Relaxed structures from a DFT study of the etch step (*O)3Si(OH) + HF(g) + NH3(g) → (*O)3SiF + H2O(g) + NH3(g) (HF replacing OH, with NH3 as the proton's relay) on amorphous SiO2 with 4.1 OH per nm²

They can include metastable forms and reference structures, such as a clean host or a free molecule. Learned potentials proposed many of the starting structures, and made any amorphous part.

A slab (FH16NO60Si29), relaxed in r2SCAN+rVV10 with the first 34 atoms held:
107
Lattice="12.0481 0 0 -0.1842 12.0409 0 0 0 25" pbc="T T F"
H 6.495 8.504 6
H 1.397 2.37 6.221
H 5.891 4.253 6.189
H 11.44 11.547 6.235
O 0.269 11.591 6.618
O 0.771 2.226 6.933
O 8.161 3.645 7.092
H 10.633 4.226 7.212
Si 6.606 3.958 7.436
Si 6.571 8.685 7.449
Si 0.771 0.764 7.654
O 7.192 10.182 7.744
H 2.94 4.14 7.884
Si 9.444 3.98 8.027
O 5.941 2.668 8.148
O 7.549 7.546 8.092
O 5.076 8.57 8.086
O 2.237 0.405 8.21
O 6.488 5.182 8.481
O 9.145 0.083 8.704
O 11.695 0.874 8.784
O 9.067 5.368 8.81
O 3.884 10.753 8.875
O 9.703 2.679 8.951
Si 7.654 6.183 8.968
Si 7.948 10.878 9.001
Si 3.326 0.06 9.347
Si 10.2 1.178 9.301
Si 4.285 9.267 9.312
O 8.806 9.659 9.647
O 2.968 8.441 9.835
O 6.863 11.426 10.101
O 5.329 9.28 10.562
O 2.308 11.819 10.685
Si 3.024 4.293 9.329
O 3.023 5.889 9.454
O 4.466 1.166 9.662
Si 5.369 2.512 9.668
O 4.392 3.747 9.992
O 1.823 3.58 10.158
O 7.318 6.418 10.535
Si 2.855 7.017 10.567
O 6.526 2.612 10.81
O 10.354 1.099 10.899
Si 9.193 9.472 11.219
O 1.411 6.762 11.264
O 11.737 3.277 11.537
O 10.672 10.004 11.525
O 4.135 7.03 11.576
O 9.038 3.191 11.745
Si 1.298 3.31 11.667
O 9.002 7.955 11.707
Si 7.109 11.491 11.706
Si 10.446 2.374 11.904
Si 4.966 8.4 11.911
O 7.972 0.86 12.039
Si 7.616 2.433 12.003
Si 7.66 7.075 11.967
Si 1.999 0.267 12.14
O 8.165 10.351 12.102
O 1.964 1.916 12.247
O 0.325 11.784 12.38
O 6.408 7.988 12.492
O 1.721 4.561 12.65
Si 1.181 6.116 12.739
O 5.861 11.332 12.726
O 3.973 9.264 12.845
Si 11.403 10.585 12.845
O 7.949 6.036 13.161
O 11.723 6.121 13.333
O 2.761 11.633 13.279
O 10.699 1.855 13.391
O 0.213 9.327 13.394
O 7.134 2.765 13.511
O 1.969 7.177 13.697
O 10.348 11.252 13.899
Si 3.369 10.27 13.958
H 2.979 2.457 14.158
Si 1.161 8.443 14.376
Si 5.957 11.288 14.378
Si 10.335 0.738 14.504
H 8.036 10.472 14.607
Si 8.274 6.425 14.724
O 9.729 7.164 14.743
Si 11.212 6.545 14.847
O 6.225 0.749 14.935
O 8.769 0.99 14.854
Si 7.392 1.873 14.879
O 2.287 9.485 14.878
O 7.129 10.278 14.873
O 4.568 10.697 14.934
N 2.957 2.819 15.11
H 3.489 3.683 15.133
H 7.052 8.283 15.158
H 1.82 3.016 15.412
O 7.13 7.342 15.374
O 0.165 7.712 15.423
O 8.413 5.061 15.6
H 3.413 2.15 15.723
F 0.626 3.203 15.671
O 11.32 0.903 15.754
H 11.786 1.763 15.831
H 11.775 4.496 15.761
O 11.132 5.251 15.804
H 9.338 4.906 15.881
H 7.558 3.711 16.079
O 7.207 2.799 16.164

A slab (FH16NO60Si29), relaxed in r2SCAN+rVV10 with the first 34 atoms held:
107
Lattice="12.0481 0 0 -0.1842 12.0409 0 0 0 25" pbc="T T F"
H 6.495 8.504 6
H 1.397 2.37 6.221
H 5.891 4.253 6.189
H 11.44 11.547 6.235
O 0.269 11.591 6.618
O 0.771 2.226 6.933
O 8.161 3.645 7.092
H 10.633 4.226 7.212
Si 6.606 3.958 7.436
Si 6.571 8.685 7.449
Si 0.771 0.764 7.654
O 7.192 10.182 7.744
H 2.94 4.14 7.884
Si 9.444 3.98 8.027
O 5.941 2.668 8.148
O 7.549 7.546 8.092
O 5.076 8.57 8.086
O 2.237 0.405 8.21
O 6.488 5.182 8.481
O 9.145 0.083 8.704
O 11.695 0.874 8.784
O 9.067 5.368 8.81
O 3.884 10.753 8.875
O 9.703 2.679 8.951
Si 7.654 6.183 8.968
Si 7.948 10.878 9.001
Si 3.326 0.06 9.347
Si 10.2 1.178 9.301
Si 4.285 9.267 9.312
O 8.806 9.659 9.647
O 2.968 8.441 9.835
O 6.863 11.426 10.101
O 5.329 9.28 10.562
O 2.308 11.819 10.685
Si 3.011 4.292 9.33
O 3.002 5.887 9.472
O 4.47 1.164 9.659
Si 5.364 2.514 9.666
O 4.383 3.747 9.992
O 1.802 3.574 10.138
O 7.314 6.421 10.533
Si 2.839 7.023 10.579
O 6.532 2.616 10.799
O 10.349 1.101 10.903
Si 9.198 9.472 11.215
O 1.398 6.8 11.287
O 10.68 10.002 11.502
O 11.732 3.285 11.552
O 4.128 7.028 11.584
Si 1.3 3.315 11.661
O 8.999 7.958 11.714
Si 7.106 11.487 11.705
O 9.039 3.181 11.777
Si 10.455 2.369 11.917
Si 4.959 8.403 11.911
Si 7.609 2.432 12.002
Si 7.656 7.078 11.962
Si 2.008 0.287 12.141
O 7.962 0.858 12.051
O 8.174 10.354 12.102
O 1.958 1.923 12.215
O 0.327 11.802 12.371
O 6.401 7.982 12.497
O 1.723 4.587 12.608
O 5.862 11.312 12.722
Si 1.178 6.127 12.759
Si 11.418 10.593 12.814
O 3.971 9.259 12.852
O 7.944 6.023 13.147
O 11.715 6.154 13.348
O 2.765 11.627 13.264
O 10.724 1.839 13.408
O 0.231 9.343 13.365
O 7.094 2.771 13.499
O 1.971 7.196 13.709
O 10.338 11.245 13.862
Si 3.368 10.282 13.957
H 4.133 4.605 14.074
Si 1.166 8.469 14.369
Si 5.959 11.264 14.373
Si 10.302 0.709 14.483
H 8.014 10.364 14.48
Si 8.274 6.391 14.709
O 9.701 7.173 14.744
O 6.238 0.72 14.933
O 8.765 1.049 14.858
Si 7.356 1.88 14.865
Si 11.207 6.603 14.853
O 2.287 9.504 14.886
O 7.134 10.245 14.857
O 4.576 10.677 14.937
N 4.007 4.825 15.057
H 4.409 5.744 15.215
H 7.002 8.196 15.182
H 2.689 4.791 15.358
O 7.089 7.251 15.377
O 0.14 7.783 15.418
H 4.552 4.156 15.593
F 1.622 4.768 15.554
O 8.453 5.016 15.563
O 11.264 0.744 15.778
H 9.372 4.883 15.867
O 11.151 5.324 15.851
H -0.013 4.914 15.955
O 7.146 2.818 16.144
H 7.551 3.707 16.06
H 11.268 1.518 16.342

A slab (FH16NO60Si29), relaxed in r2SCAN+rVV10 with the first 34 atoms held:
107
Lattice="12.0481 0 0 -0.1842 12.0409 0 0 0 25" pbc="T T F"
H 6.495 8.504 6
H 1.397 2.37 6.221
H 5.891 4.253 6.189
H 11.44 11.547 6.235
O 0.269 11.591 6.618
O 0.771 2.226 6.933
O 8.161 3.645 7.092
H 10.633 4.226 7.212
Si 6.606 3.958 7.436
Si 6.571 8.685 7.449
Si 0.771 0.764 7.654
O 7.192 10.182 7.744
H 2.94 4.14 7.884
Si 9.444 3.98 8.027
O 5.941 2.668 8.148
O 7.549 7.546 8.092
O 5.076 8.57 8.086
O 2.237 0.405 8.21
O 6.488 5.182 8.481
O 9.145 0.083 8.704
O 11.695 0.874 8.784
O 9.067 5.368 8.81
O 3.884 10.753 8.875
O 9.703 2.679 8.951
Si 7.654 6.183 8.968
Si 7.948 10.878 9.001
Si 3.326 0.06 9.347
Si 10.2 1.178 9.301
Si 4.285 9.267 9.312
O 8.806 9.659 9.647
O 2.968 8.441 9.835
O 6.863 11.426 10.101
O 5.329 9.28 10.562
O 2.308 11.819 10.685
Si 3.019 4.297 9.329
O 3.024 5.893 9.448
O 4.47 1.165 9.66
Si 5.366 2.513 9.666
O 4.387 3.747 9.99
O 1.814 3.602 10.167
O 7.326 6.418 10.536
Si 2.859 7.016 10.566
O 6.533 2.623 10.797
O 10.35 1.094 10.902
Si 9.205 9.48 11.218
O 1.415 6.759 11.268
O 10.681 10.019 11.522
O 11.74 3.262 11.558
O 4.142 7.024 11.571
Si 1.305 3.303 11.676
O 9.014 7.962 11.709
Si 7.111 11.489 11.704
O 9.045 3.181 11.768
Si 10.452 2.356 11.922
Si 4.97 8.396 11.91
O 7.959 0.864 12.038
Si 7.612 2.438 11.996
Si 7.669 7.084 11.962
O 8.177 10.358 12.103
Si 2.022 0.273 12.15
O 1.98 1.917 12.233
O 0.349 11.784 12.391
O 6.418 7.994 12.485
O 1.702 4.559 12.67
Si 1.181 6.116 12.742
O 5.868 11.313 12.725
Si 11.415 10.599 12.845
O 3.987 9.237 12.867
O 7.953 6.049 13.164
O 2.824 11.612 13.229
O 11.717 6.119 13.347
O 10.707 1.839 13.416
O 0.2 9.322 13.395
O 7.104 2.775 13.496
O 1.957 7.18 13.704
O 10.36 11.263 13.902
Si 3.377 10.268 13.959
H 3.387 2.699 14.429
Si 1.163 8.457 14.375
Si 5.958 11.274 14.373
Si 10.293 0.734 14.53
H 8.048 10.479 14.589
Si 8.244 6.45 14.726
O 8.719 0.988 14.822
Si 11.2 6.586 14.838
O 9.71 7.173 14.763
O 6.191 0.749 14.917
Si 7.358 1.881 14.857
O 2.288 9.491 14.876
O 7.148 10.292 14.882
O 4.58 10.68 14.943
H 7.046 8.33 15.145
H 4.336 1.593 15.185
N 3.477 2.135 15.268
F 1.565 0.641 15.439
H 2.409 1.318 15.388
O 7.113 7.388 15.362
O 0.161 7.727 15.428
O 8.344 5.09 15.616
H 0.021 0.836 15.85
H 11.777 4.611 15.838
O 11.102 5.292 15.829
O 11.094 0.957 15.892
H 9.247 4.912 15.929
H 3.599 2.763 16.054
O 7.161 2.797 16.149
H 7.476 3.72 16.064

A slab (FH16NO60Si29), relaxed in r2SCAN+rVV10 with the first 34 atoms held:
107
Lattice="12.0481 0 0 -0.1842 12.0409 0 0 0 25" pbc="T T F"
H 6.495 8.504 6
H 1.397 2.37 6.221
H 5.891 4.253 6.189
H 11.44 11.547 6.235
O 0.269 11.591 6.618
O 0.771 2.226 6.933
O 8.161 3.645 7.092
H 10.633 4.226 7.212
Si 6.606 3.958 7.436
Si 6.571 8.685 7.449
Si 0.771 0.764 7.654
O 7.192 10.182 7.744
H 2.94 4.14 7.884
Si 9.444 3.98 8.027
O 5.941 2.668 8.148
O 7.549 7.546 8.092
O 5.076 8.57 8.086
O 2.237 0.405 8.21
O 6.488 5.182 8.481
O 9.145 0.083 8.704
O 11.695 0.874 8.784
O 9.067 5.368 8.81
O 3.884 10.753 8.875
O 9.703 2.679 8.951
Si 7.654 6.183 8.968
Si 7.948 10.878 9.001
Si 3.326 0.06 9.347
Si 10.2 1.178 9.301
Si 4.285 9.267 9.312
O 8.806 9.659 9.647
O 2.968 8.441 9.835
O 6.863 11.426 10.101
O 5.329 9.28 10.562
O 2.308 11.819 10.685
Si 3.029 4.291 9.322
O 3.051 5.887 9.444
O 4.472 1.162 9.66
Si 5.366 2.509 9.661
O 4.388 3.739 10.002
O 1.815 3.571 10.122
O 7.338 6.414 10.54
Si 2.864 7.014 10.554
O 6.541 2.623 10.781
O 10.364 1.106 10.902
O 1.405 6.75 11.217
Si 9.174 9.49 11.224
O 11.758 3.279 11.544
O 10.641 10.056 11.515
Si 1.323 3.29 11.64
O 4.128 7.029 11.581
O 9.061 3.201 11.732
O 9.026 7.967 11.693
Si 7.089 11.509 11.711
Si 10.466 2.382 11.903
Si 4.981 8.388 11.921
O 7.984 0.874 12.025
Si 7.637 2.446 11.96
Si 7.702 7.071 11.972
Si 1.993 0.265 12.138
O 8.122 10.346 12.109
O 1.979 1.908 12.215
O 0.302 11.817 12.364
O 6.421 7.948 12.495
O 1.782 4.554 12.594
Si 1.18 6.087 12.681
O 5.832 11.423 12.731
Si 11.386 10.619 12.831
O 4.022 9.251 12.889
O 8.059 6.028 13.144
O 11.716 6.009 13.259
O 2.715 11.573 13.26
O 10.7 1.881 13.409
O 7.116 2.826 13.448
O 0.174 9.353 13.386
H 5.098 3.679 13.655
H 3.477 4.003 13.735
O 1.905 7.172 13.658
O 10.34 11.287 13.896
Si 3.342 10.246 13.973
N 4.342 3.97 14.268
Si 1.089 8.423 14.348
Si 5.88 11.418 14.389
Si 10.279 0.753 14.487
Si 8.373 6.449 14.708
H 7.978 10.668 14.703
O 8.714 1.026 14.807
Si 7.38 1.969 14.84
H 4.642 5.18 14.783
O 6.165 0.895 14.929
Si 11.448 6.203 14.877
O 8.34 8.053 14.863
H 7.543 8.599 14.881
O 2.248 9.434 14.867
O 7.066 10.451 14.925
O 4.508 10.784 14.941
H 4.25 3.257 14.985
O 9.882 6.027 15.113
F 4.945 6.137 15.195
O 0.039 7.658 15.338
H 6.416 5.844 15.576
O 0.192 5.024 15.669
O 7.383 5.617 15.681
O 11.2 0.849 15.808
H 7.422 3.941 15.955
O 7.365 2.965 16.08
H 11.163 1.653 16.329
H 0.772 5.298 16.381

A slab (FH11O59Si29), relaxed in r2SCAN+rVV10 with the first 34 atoms held:
100
Lattice="12.0481 0 0 -0.1842 12.0409 0 0 0 25" pbc="T T F"
H 6.495 8.504 6
H 1.397 2.37 6.221
H 5.891 4.253 6.189
H 11.44 11.547 6.235
O 0.269 11.591 6.618
O 0.771 2.226 6.933
O 8.161 3.645 7.092
H 10.633 4.226 7.212
Si 6.606 3.958 7.436
Si 6.571 8.685 7.449
Si 0.771 0.764 7.654
O 7.192 10.182 7.744
H 2.94 4.14 7.884
Si 9.444 3.98 8.027
O 5.941 2.668 8.148
O 7.549 7.546 8.092
O 5.076 8.57 8.086
O 2.237 0.405 8.21
O 6.488 5.182 8.481
O 9.145 0.083 8.704
O 11.695 0.874 8.784
O 9.067 5.368 8.81
O 3.884 10.753 8.875
O 9.703 2.679 8.951
Si 7.654 6.183 8.968
Si 7.948 10.878 9.001
Si 3.326 0.06 9.347
Si 10.2 1.178 9.301
Si 4.285 9.267 9.312
O 8.806 9.659 9.647
O 2.968 8.441 9.835
O 6.863 11.426 10.101
O 5.329 9.28 10.562
O 2.308 11.819 10.685
Si 3.018 4.296 9.328
O 3.02 5.892 9.448
O 4.472 1.164 9.66
Si 5.365 2.515 9.67
O 4.388 3.749 9.988
O 1.812 3.591 10.153
O 7.322 6.431 10.531
Si 2.854 7.016 10.566
O 6.522 2.616 10.824
O 10.33 1.09 10.904
Si 9.2 9.471 11.213
O 1.409 6.771 11.263
O 11.731 3.263 11.534
O 10.68 10.011 11.492
O 4.141 7.02 11.566
Si 1.3 3.305 11.666
O 9.006 7.964 11.721
Si 7.097 11.479 11.702
O 9.034 3.171 11.78
Si 10.45 2.362 11.912
Si 4.963 8.393 11.909
Si 7.603 2.434 12.021
Si 7.662 7.078 11.969
Si 2.008 0.277 12.143
O 7.931 0.853 12.086
O 8.182 10.363 12.105
O 1.955 1.912 12.218
O 0.325 11.797 12.369
O 6.411 7.996 12.49
O 1.687 4.564 12.644
Si 1.163 6.115 12.731
O 5.844 11.272 12.7
O 3.956 9.238 12.846
Si 11.422 10.582 12.807
O 7.951 6.025 13.14
O 11.7 6.127 13.321
O 0.226 9.326 13.35
O 2.754 11.604 13.268
O 10.725 1.834 13.403
O 7.141 2.761 13.55
O 1.945 7.167 13.704
O 10.355 11.231 13.875
Si 3.349 10.25 13.955
H 7.966 10.268 14.316
Si 5.944 11.212 14.347
Si 1.139 8.438 14.363
Si 10.344 0.707 14.484
Si 8.224 6.331 14.737
Si 7.398 1.791 14.837
O 9.702 7.01 14.827
O 7.142 10.217 14.817
O 6.253 0.673 14.9
O 8.803 0.995 14.898
Si 11.221 6.504 14.861
O 2.261 9.479 14.882
O 4.561 10.651 14.933
H 7.048 8.241 15.154
O 7.107 7.301 15.37
O 0.105 7.752 15.398
O 8.302 4.947 15.541
O 11.346 0.931 15.73
H -0.013 4.568 15.702
O 11.354 5.227 15.834
H 7.53 4.543 15.939
F 7.208 2.647 16.146
H 11.329 0.329 16.474

A slab (FH11O59Si29), relaxed in r2SCAN+rVV10 with the first 34 atoms held:
100
Lattice="12.0481 0 0 -0.1842 12.0409 0 0 0 25" pbc="T T F"
H 6.495 8.504 6
H 1.397 2.37 6.221
H 5.891 4.253 6.189
H 11.44 11.547 6.235
O 0.269 11.591 6.618
O 0.771 2.226 6.933
O 8.161 3.645 7.092
H 10.633 4.226 7.212
Si 6.606 3.958 7.436
Si 6.571 8.685 7.449
Si 0.771 0.764 7.654
O 7.192 10.182 7.744
H 2.94 4.14 7.884
Si 9.444 3.98 8.027
O 5.941 2.668 8.148
O 7.549 7.546 8.092
O 5.076 8.57 8.086
O 2.237 0.405 8.21
O 6.488 5.182 8.481
O 9.145 0.083 8.704
O 11.695 0.874 8.784
O 9.067 5.368 8.81
O 3.884 10.753 8.875
O 9.703 2.679 8.951
Si 7.654 6.183 8.968
Si 7.948 10.878 9.001
Si 3.326 0.06 9.347
Si 10.2 1.178 9.301
Si 4.285 9.267 9.312
O 8.806 9.659 9.647
O 2.968 8.441 9.835
O 6.863 11.426 10.101
O 5.329 9.28 10.562
O 2.308 11.819 10.685
Si 3.016 4.297 9.33
O 3.012 5.892 9.458
O 4.472 1.164 9.661
Si 5.363 2.516 9.668
O 4.389 3.751 9.987
O 1.814 3.583 10.152
O 7.311 6.423 10.53
Si 2.848 7.019 10.573
O 6.523 2.616 10.818
O 10.334 1.09 10.903
Si 9.201 9.466 11.213
O 1.407 6.782 11.276
O 11.731 3.27 11.532
O 10.686 9.987 11.499
O 4.137 7.027 11.573
Si 1.3 3.309 11.667
O 8.995 7.956 11.711
Si 7.105 11.48 11.703
O 9.04 3.177 11.764
Si 10.455 2.365 11.905
Si 4.959 8.399 11.911
Si 7.612 2.436 12.005
Si 7.65 7.079 11.962
Si 2.006 0.277 12.143
O 7.941 0.857 12.082
O 8.186 10.362 12.102
O 1.945 1.911 12.219
O 0.327 11.783 12.369
O 6.407 7.999 12.492
O 1.692 4.57 12.637
Si 1.17 6.119 12.748
O 5.857 11.289 12.714
Si 11.428 10.566 12.813
O 3.967 9.253 12.853
O 7.929 6.024 13.143
O 11.708 6.146 13.337
O 2.757 11.613 13.269
O 10.717 1.836 13.398
O 0.231 9.317 13.37
O 7.161 2.773 13.537
O 1.964 7.172 13.711
O 10.352 11.224 13.865
Si 3.355 10.264 13.961
Si 1.16 8.437 14.378
H 8.001 10.313 14.434
Si 5.953 11.23 14.361
Si 10.363 0.691 14.478
Si 8.251 6.396 14.71
O 9.695 7.142 14.732
Si 7.423 1.804 14.821
O 7.133 10.224 14.847
O 6.275 0.694 14.916
O 8.828 1.018 14.909
Si 11.196 6.559 14.855
O 2.276 9.485 14.889
O 4.565 10.677 14.937
H 7.007 8.233 15.183
O 7.103 7.292 15.385
O 0.137 7.739 15.42
O 8.478 5.034 15.559
O 11.365 0.747 15.738
O 11.255 5.277 15.834
H 7.748 4.485 15.86
H 10.377 4.915 16.027
F 7.269 2.721 16.101
H 11.515 1.58 16.188
